Relaxed structures from a DFT study of Fe on Sc's site in ScAl7N8 (Cm)

They can include metastable forms and reference structures, such as a clean host or a free molecule. Learned potentials proposed many of the starting structures, and made any amorphous part.

A periodic cell (Al28FeN32Sc3, charge -1, atomic moments summing to 3.7 μB), relaxed in r2SCAN:
64
Lattice="-5.0116 6.3218 5.4805 5.0116 6.3218 -5.4805 -5.0257 6.3218 -5.484" pbc="T T T"
Al 0.012 11.061 -8.263
N -0.635 9.494 -7.431
Al -2.519 9.486 -7.33
Al -2.443 12.642 -7.311
N -0.528 12.64 -7.3
N -2.92 6.342 -5.47
Al -0.001 6.322 -5.456
N 1.929 6.323 -5.467
Al -4.99 9.453 -5.462
N -3.033 9.491 -5.47
Sc -0.007 9.485 -5.488
N 2.071 9.474 -5.48
N -2.957 12.646 -5.483
Al -4.991 15.831 -5.459
N -3.033 15.805 -5.469
Al 2.594 7.883 -4.559
N -0.587 7.82 -4.492
Al -2.477 7.888 -4.541
N -5.573 7.967 -4.513
N -5.602 10.961 -4.499
Al -2.469 11.08 -4.533
N -0.585 11.154 -4.486
Al -2.472 14.212 -4.533
N -5.607 14.321 -4.501
N -5.606 17.313 -4.531
Al -4.988 7.903 -2.76
N -3.087 4.728 -2.723
Al 0.027 4.754 -2.741
N 1.936 4.759 -2.729
N -3.077 7.917 -2.721
Al 0.039 7.884 -2.739
N 1.95 7.885 -2.734
Al -4.991 11.046 -2.734
N -3.082 11.048 -2.723
Al 0.028 11.093 -2.706
Al -4.996 14.243 -2.736
N -3.086 14.238 -2.723
N -0.625 6.321 -1.941
N -5.641 9.475 -1.943
N -0.635 12.624 -1.905
Al -2.442 3.162 -1.828
N -0.525 3.16 -1.829
Al -2.511 6.32 -1.848
Al -7.525 9.48 -1.847
Al -2.437 9.483 -1.825
N -0.52 9.475 -1.827
N -5.558 12.644 -1.835
Al -2.498 12.644 -1.814
Al -7.488 12.651 -1.802
Al -4.985 6.32 0.032
N -3.026 6.319 0.017
Sc -0.008 6.32 0
Sc -5.028 9.479 0.004
N -2.952 9.486 -0.001
Fe -9.973 12.643 -0.018
Al -2.46 4.718 0.95
Al -2.465 7.923 0.949
Al -7.513 11.102 0.933
Al -2.443 11.077 0.924
N -5.599 7.803 1.004
N -5.616 11.15 0.987
N -3.07 4.755 2.76
Al -4.994 7.852 2.788
N -3.081 7.892 2.756

A periodic cell (Al28FeN32Sc3, charge +1), relaxed in r2SCAN:
64
Lattice="-5.0116 6.3218 5.4805 5.0116 6.3218 -5.4805 -5.0257 6.3218 -5.484" pbc="T T T"
Al 0.041 11.091 -8.21
N -0.621 9.524 -7.438
Al -2.507 9.499 -7.329
Al -2.454 12.645 -7.294
N -0.531 12.646 -7.272
Fe -4.979 6.325 -5.469
N -3.118 6.322 -5.467
Al 0.01 6.323 -5.454
N 1.929 6.322 -5.454
Al -4.963 9.463 -5.48
N -3.022 9.494 -5.464
Sc -0.026 9.498 -5.469
N 2.066 9.462 -5.463
Sc -5.047 12.645 -5.459
N -2.971 12.645 -5.471
Al -4.962 15.827 -5.479
N -3.021 15.795 -5.463
N -5.539 7.832 -4.585
Al 2.546 7.877 -4.553
N -5.536 17.46 -4.584
N -0.63 7.804 -4.506
Al -2.509 7.902 -4.523
N -5.594 10.922 -4.484
Al -2.472 11.091 -4.515
Al -2.471 14.198 -4.515
N -5.593 14.369 -4.484
N -0.582 11.173 -4.43
N -3.077 4.73 -2.711
Al 0.028 4.768 -2.742
N 1.951 4.763 -2.74
Al -4.971 7.877 -2.729
N -3.078 7.915 -2.709
Al 0.026 7.878 -2.742
N 1.949 7.883 -2.74
Al -4.987 11.036 -2.718
N -3.067 11.066 -2.697
Al 0.05 11.067 -2.677
N -3.067 14.223 -2.697
Al -4.987 14.252 -2.718
N -5.633 9.444 -1.956
N -0.609 6.323 -1.924
Al -2.438 3.161 -1.812
N -0.519 3.174 -1.818
Al -2.494 6.323 -1.828
Al -7.519 9.468 -1.848
Al -2.438 9.484 -1.81
N -0.52 9.472 -1.815
Al -7.493 12.644 -1.831
N -5.578 12.644 -1.813
Al -2.514 12.644 -1.784
N -0.558 12.644 -1.724
N -3.005 6.323 0.036
Sc -5.037 9.47 0.012
N -2.945 9.506 0.019
Al -4.966 6.323 0.062
Al -2.464 11.09 0.928
Al -2.456 4.71 0.96
Al -2.456 7.935 0.96
Al -7.518 11.065 0.958
N -5.64 11.163 0.975
N -5.593 7.794 1.051
N -3.067 4.748 2.773
Al -4.961 7.899 2.804
N -3.067 7.897 2.773

A periodic cell (Al28FeN32Sc3, charge +1, atomic moments summing to 1.9 μB), relaxed in r2SCAN:
64
Lattice="-5.0116 6.3218 5.4805 5.0116 6.3218 -5.4805 -5.0257 6.3218 -5.484" pbc="T T T"
Al 0.037 11.086 -8.211
N -0.627 9.516 -7.447
Al -2.513 9.493 -7.339
Al -2.452 12.643 -7.301
N -0.531 12.64 -7.28
N -3.137 6.326 -5.486
Al 0.013 6.321 -5.47
N 1.937 6.324 -5.474
Al -4.971 9.46 -5.492
N -3.034 9.488 -5.475
Sc -0.018 9.48 -5.488
N 2.079 9.454 -5.474
N -2.972 12.643 -5.482
Al -4.967 15.827 -5.489
N -3.03 15.8 -5.476
Al 2.554 7.873 -4.559
N -5.545 17.452 -4.561
N -5.529 7.841 -4.539
N -0.634 7.794 -4.512
Al -2.509 7.911 -4.528
N -5.594 10.92 -4.496
Al -2.473 11.086 -4.531
N -0.584 11.156 -4.471
Al -2.474 14.2 -4.531
N -5.597 14.366 -4.499
Al 0.032 7.876 -2.75
N 1.955 7.882 -2.751
N -3.079 4.731 -2.716
Al 0.026 4.764 -2.749
N 1.947 4.762 -2.748
Al -4.968 7.881 -2.712
N -3.073 7.913 -2.715
Al -4.989 11.04 -2.73
N -3.069 11.064 -2.713
Al 0.052 11.061 -2.721
Al -4.993 14.249 -2.733
N -3.074 14.225 -2.715
N -5.633 9.454 -1.959
N -0.61 6.322 -1.936
Al -7.519 9.471 -1.857
Al -2.436 3.153 -1.826
N -0.519 3.162 -1.833
Al -2.492 6.32 -1.831
Al -2.432 9.491 -1.824
N -0.515 9.476 -1.832
Al -7.511 12.647 -1.849
N -5.591 12.645 -1.825
Al -2.507 12.646 -1.812
N -0.552 12.628 -1.814
Al -4.97 6.319 0.047
N -3.007 6.321 0.028
Sc -0.02 6.321 0.013
Sc -5.032 9.482 0.002
N -2.935 9.511 0.006
Al -2.454 4.705 0.946
Al -2.457 7.937 0.946
Al -2.47 11.094 0.924
N -5.596 7.801 1.016
Al -7.527 11.06 0.952
N -5.65 11.171 0.969
N -3.065 4.745 2.754
Al -4.968 7.89 2.769
N -3.074 7.898 2.752
Fe -5 6.33 5.466

A periodic cell (Al28FeN32Sc3, charge +1, atomic moments summing to 3.7 μB), relaxed in r2SCAN:
64
Lattice="-5.0116 6.3218 5.4805 5.0116 6.3218 -5.4805 -5.0257 6.3218 -5.484" pbc="T T T"
Al 0.031 11.074 -8.215
N -0.626 9.507 -7.436
Al -2.512 9.494 -7.336
Al -2.453 12.643 -7.309
N -0.534 12.643 -7.294
Al -2.513 15.793 -7.337
Fe -4.986 6.322 -5.481
N -3.127 6.322 -5.474
Al 0.021 6.322 -5.462
N 1.953 6.321 -5.468
Al -4.977 9.476 -5.484
N -3.033 9.493 -5.475
Sc -0.017 9.486 -5.482
N 2.076 9.461 -5.475
N -2.965 12.643 -5.487
Al -4.977 15.811 -5.484
N -3.033 15.793 -5.475
N -5.525 7.893 -4.561
Al 2.564 7.886 -4.561
N -5.526 17.393 -4.561
N -0.638 7.797 -4.516
Al -2.514 7.92 -4.522
N -5.598 10.941 -4.494
Al -2.47 11.089 -4.533
N -0.582 11.161 -4.466
Al -2.47 14.197 -4.533
N -5.599 14.345 -4.494
Al 0.024 4.767 -2.754
N 1.951 4.759 -2.755
Al 0.024 7.876 -2.754
N 1.951 7.884 -2.755
N -3.083 4.727 -2.717
Al -4.98 7.891 -2.734
N -3.083 7.915 -2.717
Al -4.992 11.04 -2.729
N -3.069 11.065 -2.712
Al 0.038 11.069 -2.706
Al -4.992 14.246 -2.73
N -3.069 14.221 -2.712
N -5.639 9.458 -1.955
N -0.614 6.322 -1.939
Al -7.5 12.644 -1.859
Al -2.438 3.158 -1.824
N -0.521 3.173 -1.833
Al -2.499 6.321 -1.839
Al -2.439 9.484 -1.824
N -0.522 9.47 -1.833
N -5.586 12.643 -1.814
Al -2.5 12.643 -1.812
N -0.557 12.643 -1.809
Al -4.974 6.321 0.04
N -3.014 6.321 0.022
Sc -0.015 6.322 0.009
Sc -5.03 9.479 -0.001
N -2.936 9.504 0.006
Al -2.458 4.715 0.946
Al -2.458 7.928 0.946
Al -2.447 11.078 0.92
N -5.594 7.804 1.015
Al -7.526 11.046 0.958
N -5.65 11.168 0.964
N -3.074 4.747 2.758
Al -4.973 7.895 2.774
N -3.074 7.896 2.758

A periodic cell (Al28FeN32Sc3, charge +3, atomic moments summing to 1.8 μB), relaxed in r2SCAN:
64
Lattice="-5.0116 6.3218 5.4805 5.0116 6.3218 -5.4805 -5.0257 6.3218 -5.484" pbc="T T T"
Al 0.055 11.102 -8.179
N -0.619 9.533 -7.463
Al -2.502 9.506 -7.347
Al -2.46 12.644 -7.295
N -0.534 12.643 -7.276
Fe -4.979 6.322 -5.477
N -3.19 6.321 -5.483
Al -0.008 6.321 -5.473
N 1.908 6.322 -5.468
Al -4.942 9.5 -5.526
N -3.021 9.495 -5.48
Sc -0.034 9.499 -5.486
N 2.068 9.452 -5.473
N -2.98 12.644 -5.478
Al -4.941 15.787 -5.525
N -3.021 15.791 -5.481
N -5.525 7.782 -4.629
Al 2.48 7.871 -4.567
N -5.526 17.505 -4.629
N -0.645 7.798 -4.524
Al -2.503 7.951 -4.509
N -5.591 10.9 -4.496
Al -2.472 11.101 -4.524
Al -2.472 14.186 -4.524
N -5.592 14.386 -4.498
N -0.581 11.176 -4.427
Al 0.026 4.777 -2.757
N 1.955 4.766 -2.757
Al 0.026 7.865 -2.757
N 1.954 7.878 -2.757
N -3.08 4.732 -2.721
Al -4.956 7.862 -2.698
N -3.08 7.912 -2.721
Al -4.983 11.028 -2.736
Al 0.074 11.017 -2.704
N -3.058 11.067 -2.704
N -3.058 14.219 -2.704
Al -4.983 14.26 -2.737
N -5.629 9.432 -1.984
N -0.608 6.321 -1.937
Al -7.512 9.459 -1.867
Al -7.48 12.643 -1.905
Al -2.438 3.157 -1.82
N -0.522 3.179 -1.833
Al -2.487 6.322 -1.831
Al -2.437 9.486 -1.819
N -0.521 9.464 -1.833
N -5.583 12.645 -1.83
Al -2.578 12.643 -1.79
N -0.532 12.643 -1.673
N -3.001 6.321 0.029
Sc -0.031 6.32 0.016
Sc -5.046 9.466 -0.005
N -2.943 9.512 0.008
Al -4.958 6.321 0.062
Al -2.452 4.705 0.939
Al -2.452 7.937 0.939
Al -2.533 11.094 0.913
Al -7.515 11.013 0.971
N -5.658 11.166 0.957
N -5.593 7.788 1.053
N -3.062 4.742 2.759
Al -4.938 7.948 2.776
N -3.061 7.9 2.76

A periodic cell (Al28FeN32Sc3, charge -3, atomic moments summing to 2.2 μB), relaxed in r2SCAN:
64
Lattice="-5.0116 6.3218 5.4805 5.0116 6.3218 -5.4805 -5.0257 6.3218 -5.484" pbc="T T T"
Al 0.016 11.085 -8.284
N -0.618 9.499 -7.463
Al -2.495 9.5 -7.354
N -0.529 12.641 -7.266
Al -2.444 12.653 -7.3
Al -2.522 15.802 -7.317
Fe -4.603 6.651 -5.607
Al -0.127 6.309 -5.467
N 1.833 6.32 -5.47
Al -4.934 9.247 -5.5
Sc -0.093 9.489 -5.486
N 1.985 9.472 -5.491
N -2.946 9.552 -5.488
N -2.953 12.658 -5.47
N -3.03 15.775 -5.455
Al -4.994 15.877 -5.457
Al -2.582 7.854 -4.591
Al 2.485 7.874 -4.553
N -0.635 7.827 -4.477
N -5.595 10.893 -4.533
Al -2.454 11.102 -4.522
N -0.575 11.174 -4.464
Al -2.441 14.202 -4.504
N -5.581 14.32 -4.54
N -5.565 17.375 -4.545
N -5.748 7.964 -4.434
Al -5.022 7.895 -2.774
Al -5.017 11.022 -2.76
Al -5.001 14.242 -2.762
N -3.086 4.725 -2.718
Al 0.042 4.748 -2.728
N 1.954 4.779 -2.738
N -3.098 7.922 -2.71
Al 0.001 7.891 -2.737
N 1.898 7.887 -2.696
N -3.111 11.042 -2.734
Al 0.009 11.116 -2.673
N -3.1 14.241 -2.719
Al -2.515 6.322 -1.858
N -0.632 6.318 -1.939
N -5.653 9.475 -1.91
N -5.57 12.641 -1.894
N -0.717 12.598 -1.898
Al -2.458 3.159 -1.811
N -0.557 3.197 -1.83
Al -2.447 9.492 -1.838
N -0.534 9.479 -1.826
Al -2.536 12.636 -1.791
Al -7.53 12.656 -1.823
N -3.008 6.316 0.013
Sc -0.007 6.278 0.002
Sc -4.993 9.453 0.029
N -2.921 9.508 -0.014
N -7.702 12.544 0.003
Al -4.969 6.332 0.068
Al -2.456 4.679 0.932
Al -2.433 7.939 0.914
Al -2.394 11.127 0.896
Al -7.47 11.028 0.959
N -5.581 11.101 1.013
N -5.566 7.803 1.064
N -3.083 4.737 2.738
N -3.018 7.924 2.695
Al -4.937 7.824 2.958

A periodic cell (Al28FeN32Sc3, charge -2, atomic moments summing to 2.7 μB), relaxed in r2SCAN:
64
Lattice="-5.0116 6.3218 5.4805 5.0116 6.3218 -5.4805 -5.0257 6.3218 -5.484" pbc="T T T"
Al 0.009 11.066 -8.258
N -0.636 9.488 -7.421
Al -2.518 9.483 -7.327
Al -2.444 12.643 -7.309
N -0.531 12.644 -7.287
Al -0.059 6.323 -5.458
N 1.889 6.321 -5.47
Al -5 9.416 -5.453
N -3.037 9.492 -5.468
Sc -0.011 9.486 -5.479
N 2.061 9.474 -5.484
N -2.959 12.645 -5.48
N -3.036 15.798 -5.47
Al -5 15.87 -5.451
Al -2.496 7.876 -4.552
Al 2.582 7.868 -4.563
N -0.589 7.836 -4.475
N -5.612 7.964 -4.504
N -5.606 10.956 -4.508
Al -2.471 11.078 -4.531
N -0.588 11.156 -4.482
Al -2.471 14.212 -4.53
N -5.607 14.326 -4.507
N -5.625 17.309 -4.493
Al -4.999 7.896 -2.782
N -3.085 4.726 -2.721
Al 0.029 4.753 -2.732
N 1.935 4.76 -2.72
N -3.082 7.918 -2.721
Al 0.032 7.892 -2.731
N 1.938 7.884 -2.722
Al -4.993 11.04 -2.744
N -3.087 11.045 -2.726
Al 0.017 11.115 -2.683
Al -4.995 14.247 -2.743
N -3.088 14.243 -2.725
Al -2.516 6.321 -1.851
N -0.631 6.323 -1.938
N -5.646 9.475 -1.946
N -5.547 12.643 -1.867
N -0.653 12.645 -1.926
Al -2.442 3.16 -1.825
N -0.528 3.164 -1.824
Al -7.527 9.482 -1.848
Al -2.442 9.485 -1.825
N -0.527 9.481 -1.822
Al -7.484 12.645 -1.818
Al -2.494 12.644 -1.803
Al -4.988 6.323 0.04
N -3.028 6.322 0.017
Sc -0.011 6.32 0.002
Sc -5.027 9.482 0
N -2.956 9.49 -0.006
Fe -9.811 12.618 -0.035
N -7.763 12.651 -0.011
Al -2.462 4.712 0.943
Al -2.463 7.933 0.942
Al -7.514 11.098 0.926
Al -2.439 11.092 0.92
N -5.6 7.81 1
N -5.603 11.132 1.004
N -3.076 4.748 2.747
N -3.078 7.896 2.746
Al -4.995 7.853 2.796

A periodic cell (Al28FeN32Sc3, atomic moments summing to 4.5 μB), relaxed in r2SCAN:
64
Lattice="-5.0116 6.3218 5.4805 5.0116 6.3218 -5.4805 -5.0257 6.3218 -5.484" pbc="T T T"
Al 0.023 11.07 -8.236
N -0.629 9.502 -7.435
Al -2.515 9.491 -7.333
Al -2.45 12.643 -7.308
N -0.532 12.643 -7.294
Al -2.515 15.796 -7.334
Al 0.008 6.321 -5.46
N 1.933 6.321 -5.468
Al -4.984 9.455 -5.47
N -3.032 9.487 -5.471
Sc -0.016 9.491 -5.482
N 2.067 9.47 -5.479
N -2.963 12.643 -5.483
Al -4.984 15.831 -5.471
N -3.032 15.8 -5.471
Al 2.562 7.885 -4.558
N -0.609 7.811 -4.505
N -5.574 7.914 -4.546
Al -2.493 7.888 -4.542
N -5.599 10.946 -4.499
Al -2.47 11.081 -4.531
N -0.583 11.163 -4.466
Al -2.471 14.205 -4.531
N -5.599 14.341 -4.499
N -5.574 17.372 -4.545
Al -4.989 7.895 -2.755
N -3.083 4.729 -2.726
Al 0.028 4.761 -2.746
N 1.943 4.76 -2.741
N -3.083 7.914 -2.726
Al 0.028 7.882 -2.746
N 1.943 7.883 -2.741
Al -4.989 11.04 -2.734
N -3.075 11.057 -2.716
Al 0.033 11.086 -2.698
Al -4.989 14.247 -2.734
N -3.075 14.23 -2.716
N -5.641 9.462 -1.954
N -0.621 6.322 -1.938
Al -2.44 3.162 -1.827
N -0.523 3.167 -1.827
Al -2.507 6.321 -1.845
Al -2.441 9.481 -1.827
N -0.523 9.476 -1.827
Al -7.48 12.643 -1.829
N -5.561 12.643 -1.831
Al -2.5 12.643 -1.81
N -0.598 12.643 -1.839
Al -4.978 6.321 0.038
N -3.018 6.322 0.019
Sc -0.014 6.322 0.006
Sc -5.028 9.473 -0.002
N -2.946 9.495 0.002
Fe -9.985 12.643 -0.005
N -8.018 12.643 -0.004
Al -2.459 4.716 0.947
Al -2.459 7.927 0.947
Al -7.505 11.077 0.939
Al -2.45 11.079 0.922
N -5.595 7.802 1.015
N -5.621 11.153 0.975
N -3.072 4.751 2.758
Al -4.978 7.879 2.782
N -3.072 7.892 2.758

A periodic cell (Al28FeN32Sc3, charge +2, atomic moments summing to 0.9 μB), relaxed in r2SCAN:
64
Lattice="-5.0116 6.3218 5.4805 5.0116 6.3218 -5.4805 -5.0257 6.3218 -5.484" pbc="T T T"
Al 0.044 11.098 -8.199
N -0.623 9.532 -7.451
Al -2.507 9.504 -7.333
Al -2.454 12.644 -7.29
N -0.529 12.642 -7.27
Fe -4.984 6.329 -5.462
N -3.165 6.329 -5.46
Al 0.001 6.322 -5.458
N 1.918 6.325 -5.454
Al -4.949 9.49 -5.502
N -3.019 9.495 -5.465
Sc -0.026 9.5 -5.477
N 2.074 9.455 -5.457
N -2.971 12.644 -5.47
Al -4.944 15.801 -5.497
N -3.015 15.796 -5.465
N -5.507 7.816 -4.602
Al 2.525 7.872 -4.556
N -5.536 17.478 -4.624
N -0.633 7.803 -4.508
Al -2.498 7.931 -4.506
N -5.59 10.914 -4.484
Al -2.47 11.097 -4.512
Al -2.472 14.192 -4.511
N -5.594 14.375 -4.487
N -0.58 11.172 -4.423
N -3.084 4.731 -2.706
Al 0.024 4.772 -2.743
N 1.95 4.766 -2.742
Al -4.96 7.87 -2.701
N -3.076 7.916 -2.708
Al 0.033 7.873 -2.743
N 1.96 7.881 -2.747
Al -4.984 11.035 -2.72
Al 0.069 11.04 -2.687
N -3.061 11.068 -2.692
N -3.067 14.224 -2.694
Al -4.988 14.257 -2.724
N -5.626 9.44 -1.962
N -0.608 6.324 -1.926
Al -7.493 12.649 -1.856
Al -2.439 3.159 -1.808
N -0.522 3.174 -1.821
Al -2.489 6.322 -1.823
Al -7.51 9.464 -1.85
Al -2.435 9.488 -1.807
N -0.516 9.469 -1.818
N -5.585 12.646 -1.814
Al -2.549 12.648 -1.779
N -0.557 12.626 -1.682
N -3.002 6.322 0.038
Sc -0.022 6.323 0.025
Sc -5.042 9.465 0.015
N -2.943 9.511 0.021
Al -4.961 6.32 0.068
Al -2.502 11.095 0.928
Al -2.451 4.709 0.958
Al -2.455 7.936 0.957
Al -7.521 11.044 0.976
N -5.653 11.166 0.972
N -5.593 7.785 1.065
N -3.059 4.746 2.776
Al -4.953 7.915 2.805
N -3.069 7.9 2.773

A periodic cell (Al28FeN32Sc3, charge +2, atomic moments summing to 2.8 μB), relaxed in r2SCAN:
64
Lattice="-5.0116 6.3218 5.4805 5.0116 6.3218 -5.4805 -5.0257 6.3218 -5.484" pbc="T T T"
Al 0.047 11.097 -8.17
N -0.619 9.523 -7.438
Al -2.505 9.499 -7.33
Al -2.456 12.645 -7.284
N -0.533 12.645 -7.257
Fe -4.998 6.323 -5.482
N -3.159 6.323 -5.482
Al 0.002 6.323 -5.46
N 1.926 6.323 -5.463
N 2.083 9.447 -5.459
Al -4.953 9.473 -5.496
N -3.027 9.489 -5.465
Sc -0.02 9.487 -5.472
Sc -5.048 12.645 -5.454
N -2.975 12.645 -5.467
Al -4.952 15.816 -5.496
N -3.026 15.801 -5.465
N -5.532 7.806 -4.546
N -0.644 7.795 -4.502
Al -2.511 7.934 -4.5
Al 2.515 7.867 -4.542
N -5.59 10.905 -4.486
Al -2.47 11.093 -4.519
Al -2.47 14.196 -4.519
N -5.59 14.384 -4.486
N -5.532 17.484 -4.547
N -0.58 11.164 -4.445
N -3.078 4.731 -2.7
Al 0.024 4.771 -2.736
N 1.949 4.765 -2.737
Al -4.965 7.871 -2.689
N -3.078 7.916 -2.7
Al 0.024 7.874 -2.736
N 1.949 7.881 -2.737
Al -4.984 11.033 -2.721
N -3.061 11.067 -2.699
Al 0.06 11.055 -2.705
N -3.061 14.222 -2.699
Al -4.984 14.256 -2.721
N -5.63 9.445 -1.957
N -0.609 6.323 -1.919
Al -7.498 12.644 -1.875
Al -2.432 3.153 -1.809
N -0.517 3.165 -1.821
Al -2.489 6.323 -1.817
Al -7.516 9.469 -1.85
Al -2.431 9.492 -1.809
N -0.516 9.48 -1.821
N -5.589 12.645 -1.817
Al -2.525 12.644 -1.795
N -0.533 12.644 -1.767
N -2.999 6.323 0.042
Sc -5.032 9.48 0.009
N -2.929 9.52 0.022
Al -4.962 6.322 0.068
Al -2.497 11.101 0.938
Al -2.451 4.704 0.954
N -5.592 7.802 1.036
Al -2.451 7.942 0.954
Al -7.522 11.034 0.98
N -5.656 11.172 0.978
N -3.063 4.742 2.763
Al -4.951 7.912 2.776
N -3.063 7.903 2.764

A periodic cell (Al28FeN32Sc3, charge -2, atomic moments summing to 3 μB), relaxed in r2SCAN:
64
Lattice="-5.0116 6.3218 5.4805 5.0116 6.3218 -5.4805 -5.0257 6.3218 -5.484" pbc="T T T"
Al -0.007 11.077 -8.202
N -0.642 9.499 -7.376
Al -2.528 9.507 -7.299
Al -2.455 12.658 -7.285
N -0.539 12.662 -7.254
N 1.879 6.342 -5.452
N -2.829 6.403 -5.509
N 2.072 9.489 -5.47
Sc -5.04 12.682 -5.464
N -2.96 12.654 -5.455
N -2.982 15.776 -5.464
Al -4.957 15.964 -5.459
Fe -4.784 18.641 -5.461
Al -0.052 6.346 -5.45
Al -5.008 9.432 -5.434
N -3.044 9.52 -5.444
Sc -0.001 9.508 -5.438
Al 2.604 7.879 -4.555
N -0.6 7.846 -4.465
N -5.587 7.941 -4.516
Al -2.493 7.919 -4.535
N -5.598 10.979 -4.5
Al -2.462 11.096 -4.502
Al -2.461 14.212 -4.507
N -5.597 14.382 -4.501
N -0.576 11.175 -4.426
N -5.725 17.298 -4.401
Al -5.002 7.905 -2.777
N -3.101 4.747 -2.714
Al -0.002 4.77 -2.721
N 1.9 4.777 -2.689
N -3.089 7.931 -2.712
Al 0.025 7.903 -2.719
N 1.94 7.894 -2.719
Al -4.988 11.061 -2.734
N -3.082 11.072 -2.7
Al -4.996 14.275 -2.732
N -3.089 14.259 -2.706
Al 0.033 11.136 -2.593
N -5.64 9.489 -1.951
N -0.64 6.339 -1.922
N -5.549 12.664 -1.853
N -0.641 12.691 -1.867
Al -2.447 3.181 -1.817
N -0.536 3.184 -1.808
Al -2.523 6.339 -1.838
Al -7.521 9.492 -1.847
Al -2.456 9.497 -1.805
N -0.548 9.473 -1.814
Al -7.469 12.675 -1.829
Al -2.487 12.669 -1.778
N -3.02 6.344 0.033
Sc -5.082 9.495 0.015
N -3.004 9.508 0.007
Al -4.98 6.333 0.075
Al -7.571 11.13 0.9
Al -2.454 4.732 0.953
N -5.592 7.813 1.033
Al -2.458 7.969 0.951
Al -2.52 11.1 0.953
N -5.641 11.17 1.006
N -3.058 4.769 2.755
Al -4.993 7.879 2.817
N -3.076 7.924 2.757

A periodic cell (Al28FeN32Sc3, charge -2, atomic moments summing to 4.1 μB), relaxed in r2SCAN:
64
Lattice="-5.0116 6.3218 5.4805 5.0116 6.3218 -5.4805 -5.0257 6.3218 -5.484" pbc="T T T"
Al 0.012 11.062 -8.242
N -0.623 9.472 -7.441
Al -2.506 9.491 -7.322
Al -2.441 12.658 -7.302
N -0.527 12.657 -7.298
Fe -4.98 6.341 -5.486
N -3.03 9.505 -5.452
Sc -0.035 9.479 -5.489
N 2.034 9.477 -5.468
N -2.898 12.66 -5.492
N -3.031 15.819 -5.451
Al -0.015 6.339 -5.412
N 1.92 6.337 -5.447
N -2.944 6.352 -5.436
Al -4.998 9.452 -5.448
Al -5.001 15.864 -5.448
Sc -5.005 12.657 -5.337
Al -2.49 7.897 -4.512
Al 2.577 7.903 -4.543
N -5.588 7.969 -4.499
N -5.667 10.908 -4.508
Al -2.464 11.107 -4.511
N -0.574 11.16 -4.474
Al -2.467 14.212 -4.51
N -5.67 14.405 -4.51
N -5.611 17.342 -4.512
N -0.603 7.835 -4.449
Al -4.97 11.155 -2.783
Al -4.971 14.16 -2.785
N -3.086 4.747 -2.697
Al 0.027 4.781 -2.694
N 1.941 4.77 -2.716
Al -4.992 7.933 -2.748
N -3.081 7.93 -2.694
Al 0.031 7.889 -2.695
N 1.947 7.903 -2.718
N -3.049 11.05 -2.694
Al 0.015 11.105 -2.69
N -3.05 14.265 -2.693
N -5.632 9.524 -1.952
N -0.614 6.335 -1.893
N -0.635 12.644 -1.894
Al -2.444 3.182 -1.802
N -0.527 3.175 -1.807
Al -2.494 6.337 -1.813
Al -7.515 9.504 -1.841
Al -2.443 9.493 -1.798
N -0.525 9.491 -1.807
Al -7.505 12.664 -1.768
Al -2.497 12.656 -1.801
N -5.6 12.658 -1.743
Al -5.002 6.333 0.039
N -3.049 6.335 0.039
Sc -5.056 9.514 0.002
N -2.989 9.516 0.012
Al -2.448 11.089 0.938
Al -2.491 4.722 0.96
N -5.589 7.826 1.012
Al -2.495 7.951 0.958
Al -7.514 11.116 0.964
N -5.62 11.166 1.032
N -3.09 4.772 2.779
Al -5.001 7.876 2.798
N -3.094 7.903 2.776

A periodic cell (Al28FeN32Sc3, charge -3, atomic moments summing to 2.3 μB), relaxed in r2SCAN:
64
Lattice="-5.0116 6.3218 5.4805 5.0116 6.3218 -5.4805 -5.0257 6.3218 -5.484" pbc="T T T"
Al 0.036 11.16 -8.314
N -0.626 9.537 -7.406
Al -2.511 9.521 -7.316
Al -2.457 12.649 -7.282
N -0.549 12.665 -7.234
N 1.842 6.345 -5.458
N -2.776 6.44 -5.545
Al -0.095 6.352 -5.457
Sc -0.001 9.527 -5.463
N 2.071 9.479 -5.452
Sc -5.039 12.695 -5.466
N -2.934 15.744 -5.47
Al -4.94 16.03 -5.474
Al -4.999 9.431 -5.442
N -3.034 9.53 -5.449
N -2.961 12.645 -5.446
Al 2.6 7.865 -4.557
N -5.593 7.948 -4.535
Al -2.486 7.931 -4.535
N -0.595 7.869 -4.472
N -5.593 10.982 -4.511
Al -2.45 11.096 -4.495
Al -2.452 14.196 -4.496
N -5.593 14.399 -4.516
N -0.564 11.175 -4.412
N -5.845 17.268 -4.427
Al -4.984 7.856 -2.811
Al -0.03 4.769 -2.72
N 1.865 4.78 -2.681
N -3.073 7.932 -2.71
Al 0.023 7.91 -2.725
N 1.936 7.885 -2.721
Al -4.984 11.053 -2.742
N -3.08 11.07 -2.698
N -3.087 14.248 -2.698
Al -4.995 14.299 -2.745
N -3.05 4.715 -2.645
Al 0.04 11.137 -2.564
N -5.631 9.472 -1.983
N -0.637 6.349 -1.92
Al -7.508 9.478 -1.854
Al -7.462 12.679 -1.853
N -5.543 12.669 -1.879
Al -2.435 3.158 -1.792
N -0.53 3.171 -1.803
Al -2.517 6.334 -1.833
Al -2.466 9.495 -1.795
N -0.556 9.47 -1.816
Al -2.472 12.661 -1.762
N -0.632 12.682 -1.833
N -3.014 6.344 0.038
Sc -5.153 9.487 0.008
N -3.072 9.492 -0.006
Al -4.976 6.332 0.08
Fe -9.671 12.268 0.211
Al -2.461 7.984 0.94
Al -7.634 11.148 0.922
Al -2.598 11.09 0.942
Al -2.449 4.727 0.952
N -5.666 11.176 1.009
N -5.586 7.798 1.054
N -3.07 7.931 2.747
N -3.048 4.762 2.752
Al -4.988 7.861 2.837
